Relaxed structures from a DFT study of AlH(N(CH3)3) adsorbed on Al-terminated RuAl(100)

They can include metastable forms and reference structures, such as a clean host or a free molecule. Learned potentials proposed many of the starting structures, and made any amorphous part.

A slab (Al49C3H10NRu36), relaxed in rev-vdW-DF2 with the first 48 atoms held:
99
Lattice="10.7907 0 0 -4.1503 9.9606 0 0 0 27.5" pbc="T T F"
Al 0 0 6
Al 4.15 0.83 6
Al 8.3 1.66 6
Al 1.66 2.49 6
Al 5.81 3.32 6
Al -0.83 4.15 6
Al 3.32 4.98 6
Al 7.471 5.81 6
Al 0.83 6.64 6
Al 4.98 7.471 6
Al -1.66 8.3 6
Al 2.49 9.131 6
Ru 2.075 0.415 7.496
Ru 6.225 1.245 7.496
Ru -0.415 2.075 7.496
Ru 3.735 2.905 7.496
Ru 7.886 3.735 7.496
Ru 1.245 4.565 7.496
Ru 5.395 5.395 7.496
Ru -1.245 6.225 7.496
Ru 2.905 7.056 7.496
Ru 7.055 7.886 7.496
Ru 0.415 8.716 7.496
Ru 4.565 9.546 7.496
Al 0 0 8.993
Al 4.15 0.83 8.993
Al 8.3 1.66 8.993
Al 1.66 2.49 8.993
Al 5.81 3.32 8.993
Al -0.83 4.15 8.993
Al 3.32 4.98 8.993
Al 7.471 5.81 8.993
Al 0.83 6.64 8.993
Al 4.98 7.471 8.993
Al -1.66 8.3 8.993
Al 2.49 9.131 8.993
Ru 2.075 0.415 10.489
Ru 6.225 1.245 10.489
Ru -0.415 2.075 10.489
Ru 3.735 2.905 10.489
Ru 7.886 3.735 10.489
Ru 1.245 4.565 10.489
Ru 5.395 5.395 10.489
Ru -1.245 6.225 10.489
Ru 2.905 7.056 10.489
Ru 7.055 7.886 10.489
Ru 0.415 8.716 10.489
Ru 4.565 9.546 10.489
Al 0.008 0.006 11.976
Al 4.156 0.812 11.974
Al 8.313 1.666 11.973
Al 1.63 2.487 11.969
Al 5.816 3.319 11.971
Al -0.839 4.149 11.982
Al 3.315 4.994 11.974
Al 7.481 5.806 11.967
Al 0.832 6.646 11.979
Al 4.975 7.471 11.969
Al -1.657 8.309 11.975
Al 2.489 9.121 11.976
Ru 3.703 2.893 13.429
Ru 2.098 0.442 13.536
Ru 6.223 1.256 13.5
Ru 1.258 4.562 13.525
Ru 5.396 5.381 13.494
Ru -1.248 6.233 13.535
Ru 7.057 7.884 13.525
Ru 4.57 9.541 13.528
Ru -0.406 2.08 13.56
Ru 7.859 3.73 13.564
Ru 2.911 7.037 13.555
Ru 0.416 8.732 13.552
Al 0.019 0.002 14.789
Al 8.289 1.649 14.793
Al -0.826 4.159 14.791
Al 7.455 5.81 14.796
Al 0.835 6.633 14.797
Al 4.984 7.447 14.791
Al -1.66 8.326 14.796
Al 2.491 9.145 14.79
Al 4.185 0.871 14.932
Al 1.66 2.504 14.909
Al 5.74 3.307 14.882
Al 3.362 4.93 14.904
H 2 2.558 16.631
Al 3.74 2.871 16.708
H 1.402 3.829 18.569
H 2.688 5.06 18.652
H 1.934 1.503 18.851
N 3.348 3.067 18.863
H 3.618 0.995 19.146
C 2.331 4.114 19.082
H 4.966 4.396 19.111
H 5.373 2.672 19.302
C 2.868 1.766 19.366
C 4.615 3.439 19.518
H 2.132 4.246 20.161
H 2.689 1.809 20.456
H 4.478 3.527 20.611

A slab (Al49C3H10NRu36), relaxed in rev-vdW-DF2 with the first 48 atoms held:
99
Lattice="10.7907 0 0 -4.1503 9.9606 0 0 0 27.5" pbc="T T F"
Al 0 0 6
Al 4.15 0.83 6
Al 8.3 1.66 6
Al 1.66 2.49 6
Al 5.81 3.32 6
Al -0.83 4.15 6
Al 3.32 4.98 6
Al 7.471 5.81 6
Al 0.83 6.64 6
Al 4.98 7.471 6
Al -1.66 8.3 6
Al 2.49 9.131 6
Ru 2.075 0.415 7.496
Ru 6.225 1.245 7.496
Ru -0.415 2.075 7.496
Ru 3.735 2.905 7.496
Ru 7.886 3.735 7.496
Ru 1.245 4.565 7.496
Ru 5.395 5.395 7.496
Ru -1.245 6.225 7.496
Ru 2.905 7.056 7.496
Ru 7.055 7.886 7.496
Ru 0.415 8.716 7.496
Ru 4.565 9.546 7.496
Al 0 0 8.993
Al 4.15 0.83 8.993
Al 8.3 1.66 8.993
Al 1.66 2.49 8.993
Al 5.81 3.32 8.993
Al -0.83 4.15 8.993
Al 3.32 4.98 8.993
Al 7.471 5.81 8.993
Al 0.83 6.64 8.993
Al 4.98 7.471 8.993
Al -1.66 8.3 8.993
Al 2.49 9.131 8.993
Ru 2.075 0.415 10.489
Ru 6.225 1.245 10.489
Ru -0.415 2.075 10.489
Ru 3.735 2.905 10.489
Ru 7.886 3.735 10.489
Ru 1.245 4.565 10.489
Ru 5.395 5.395 10.489
Ru -1.245 6.225 10.489
Ru 2.905 7.056 10.489
Ru 7.055 7.886 10.489
Ru 0.415 8.716 10.489
Ru 4.565 9.546 10.489
Al 10.786 0.001 11.96
Al 4.15 0.85 11.996
Al 8.286 1.655 11.969
Al 1.682 2.493 11.978
Al 5.789 3.308 12.001
Al -0.827 4.148 11.961
Al 3.323 4.957 11.979
Al 7.48 5.809 11.955
Al 0.831 6.64 11.96
Al 4.974 7.477 11.957
Al -1.658 8.296 11.959
Al 2.487 9.147 11.969
Ru 2.074 0.402 13.504
Ru 6.196 1.265 13.549
Ru -0.428 2.071 13.518
Ru 7.893 3.74 13.515
Ru 1.251 4.568 13.51
Ru 5.404 5.394 13.477
Ru -1.241 6.22 13.525
Ru 2.904 7.066 13.518
Ru 7.051 7.881 13.504
Ru 0.414 8.706 13.518
Ru 4.565 9.543 13.535
Ru 3.742 2.888 13.717
Al 8.274 1.658 14.786
Al 1.609 2.468 14.773
Al -0.823 4.149 14.785
Al 3.345 5.046 14.803
Al 7.463 5.818 14.778
Al 0.83 6.638 14.787
Al 4.99 7.45 14.778
Al -1.672 8.294 14.781
Al 2.483 9.155 14.782
Al -4.139 9.953 14.779
Al 4.131 0.702 14.912
Al 5.945 3.406 14.965
Al 4.114 2.779 16.543
H 4.137 1.037 16.679
H 0.978 2.187 17.418
H 1.627 4.48 17.577
H 2.07 0.892 17.994
C 1.683 1.897 18.213
N 2.807 2.86 18.26
C 2.284 4.236 18.425
H 3.125 4.944 18.436
H 1.144 1.888 19.177
H 4.071 1.501 19.275
C 3.688 2.522 19.404
H 4.537 3.218 19.425
H 1.717 4.318 19.369
H 3.122 2.59 20.35

A slab (Al49C3H10NRu36), relaxed in rev-vdW-DF2 with the first 48 atoms held:
99
Lattice="10.7907 0 0 -4.1503 9.9606 0 0 0 27.5" pbc="T T F"
Al 0 0 6
Al 4.15 0.83 6
Al 8.3 1.66 6
Al 1.66 2.49 6
Al 5.81 3.32 6
Al -0.83 4.15 6
Al 3.32 4.98 6
Al 7.471 5.81 6
Al 0.83 6.64 6
Al 4.98 7.471 6
Al -1.66 8.3 6
Al 2.49 9.131 6
Ru 2.075 0.415 7.496
Ru 6.225 1.245 7.496
Ru -0.415 2.075 7.496
Ru 3.735 2.905 7.496
Ru 7.886 3.735 7.496
Ru 1.245 4.565 7.496
Ru 5.395 5.395 7.496
Ru -1.245 6.225 7.496
Ru 2.905 7.056 7.496
Ru 7.055 7.886 7.496
Ru 0.415 8.716 7.496
Ru 4.565 9.546 7.496
Al 0 0 8.993
Al 4.15 0.83 8.993
Al 8.3 1.66 8.993
Al 1.66 2.49 8.993
Al 5.81 3.32 8.993
Al -0.83 4.15 8.993
Al 3.32 4.98 8.993
Al 7.471 5.81 8.993
Al 0.83 6.64 8.993
Al 4.98 7.471 8.993
Al -1.66 8.3 8.993
Al 2.49 9.131 8.993
Ru 2.075 0.415 10.489
Ru 6.225 1.245 10.489
Ru -0.415 2.075 10.489
Ru 3.735 2.905 10.489
Ru 7.886 3.735 10.489
Ru 1.245 4.565 10.489
Ru 5.395 5.395 10.489
Ru -1.245 6.225 10.489
Ru 2.905 7.056 10.489
Ru 7.055 7.886 10.489
Ru 0.415 8.716 10.489
Ru 4.565 9.546 10.489
Al 4.148 0.829 11.963
Al 8.302 1.653 11.958
Al 1.661 2.488 11.964
Al 5.802 3.343 11.977
Al -0.822 4.15 11.955
Al 3.34 4.983 11.975
Al 7.451 5.818 11.995
Al 0.828 6.642 11.96
Al 4.989 7.462 11.992
Al -1.676 8.298 11.972
Al 2.488 9.136 11.96
Al 6.642 9.944 11.974
Ru 2.076 0.417 13.525
Ru 6.222 1.248 13.517
Ru -0.41 2.07 13.523
Ru 3.74 2.903 13.515
Ru 7.891 3.74 13.472
Ru 1.241 4.562 13.518
Ru -1.238 6.221 13.517
Ru 2.9 7.067 13.494
Ru 0.405 8.721 13.525
Ru 4.558 9.554 13.532
Ru 7.036 7.855 13.562
Ru 5.396 5.418 13.662
Al 4.148 0.833 14.796
Al 8.298 1.686 14.773
Al 1.664 2.491 14.795
Al 5.854 3.292 14.814
Al -0.842 4.137 14.781
Al 3.285 4.986 14.771
Al 0.84 6.646 14.77
Al -1.679 8.293 14.784
Al 2.479 9.128 14.783
Al 6.643 9.944 14.783
Al 4.915 7.562 14.913
Al 7.608 5.779 14.955
Al 5.686 5.625 16.574
H 5.039 7.245 16.675
H 2.533 5.077 17.435
H 3.95 3.161 17.619
H 3.088 6.676 18.014
C 3.08 5.6 18.235
N 4.472 5.098 18.296
H 5.506 3.264 18.491
C 4.469 3.628 18.47
H 2.564 5.419 19.195
H 5.167 6.824 19.301
H 3.959 3.355 19.411
C 5.169 5.734 19.438
H 6.21 5.385 19.468
H 4.66 5.479 20.384

A slab (Al49C3H10NRu36), relaxed in rev-vdW-DF2 with the first 48 atoms held:
99
Lattice="10.7907 0 0 -4.1503 9.9606 0 0 0 27.5" pbc="T T F"
Al 0 0 6
Al 4.15 0.83 6
Al 8.3 1.66 6
Al 1.66 2.49 6
Al 5.81 3.32 6
Al -0.83 4.15 6
Al 3.32 4.98 6
Al 7.471 5.81 6
Al 0.83 6.64 6
Al 4.98 7.471 6
Al -1.66 8.3 6
Al 2.49 9.131 6
Ru 2.075 0.415 7.496
Ru 6.225 1.245 7.496
Ru -0.415 2.075 7.496
Ru 3.735 2.905 7.496
Ru 7.886 3.735 7.496
Ru 1.245 4.565 7.496
Ru 5.395 5.395 7.496
Ru -1.245 6.225 7.496
Ru 2.905 7.056 7.496
Ru 7.055 7.886 7.496
Ru 0.415 8.716 7.496
Ru 4.565 9.546 7.496
Al 0 0 8.993
Al 4.15 0.83 8.993
Al 8.3 1.66 8.993
Al 1.66 2.49 8.993
Al 5.81 3.32 8.993
Al -0.83 4.15 8.993
Al 3.32 4.98 8.993
Al 7.471 5.81 8.993
Al 0.83 6.64 8.993
Al 4.98 7.471 8.993
Al -1.66 8.3 8.993
Al 2.49 9.131 8.993
Ru 2.075 0.415 10.489
Ru 6.225 1.245 10.489
Ru -0.415 2.075 10.489
Ru 3.735 2.905 10.489
Ru 7.886 3.735 10.489
Ru 1.245 4.565 10.489
Ru 5.395 5.395 10.489
Ru -1.245 6.225 10.489
Ru 2.905 7.056 10.489
Ru 7.055 7.886 10.489
Ru 0.415 8.716 10.489
Ru 4.565 9.546 10.489
Al 4.155 0.83 11.959
Al 8.304 1.659 11.961
Al 1.657 2.494 11.96
Al 5.815 3.312 11.955
Al -0.832 4.166 11.969
Al 3.312 4.983 11.957
Al 7.474 5.835 12.001
Al 0.814 6.637 11.969
Al 5.003 7.476 11.979
Al -1.678 8.293 11.996
Al 2.49 9.129 11.96
Al 6.646 9.939 11.978
Ru 2.087 0.42 13.504
Ru 6.232 1.244 13.524
Ru -0.416 2.088 13.517
Ru 3.737 2.91 13.504
Ru 7.884 3.727 13.515
Ru 1.247 4.566 13.535
Ru 5.4 5.388 13.477
Ru -1.275 6.245 13.549
Ru 2.895 7.052 13.518
Ru 0.423 8.72 13.518
Ru 4.565 9.539 13.509
Ru 7.074 7.886 13.718
Al 0.001 0.056 14.773
Al 4.152 0.843 14.781
Al 8.304 1.653 14.785
Al 1.672 2.483 14.779
Al 5.8 3.324 14.778
Al -0.838 4.175 14.786
Al 3.343 4.98 14.777
Al 0.805 6.637 14.782
Al 4.929 7.422 14.803
Al 2.492 9.132 14.787
Al -1.549 8.367 14.913
Al 7.443 5.653 14.965
Al 7.316 7.583 16.542
H -1.858 8.233 16.68
H 0.024 0.745 17.417
H 4.789 9.234 17.563
H 1.633 0.227 18.003
C 0.555 0.203 18.215
N 6.732 8.757 18.257
H 4.924 7.671 18.42
C 5.26 8.718 18.413
H 0.352 0.704 19.178
H -2.328 8.103 19.283
H 7.051 7.02 19.422
C 7.372 8.07 19.404
H 4.962 9.209 19.356
H 7.088 8.567 20.349
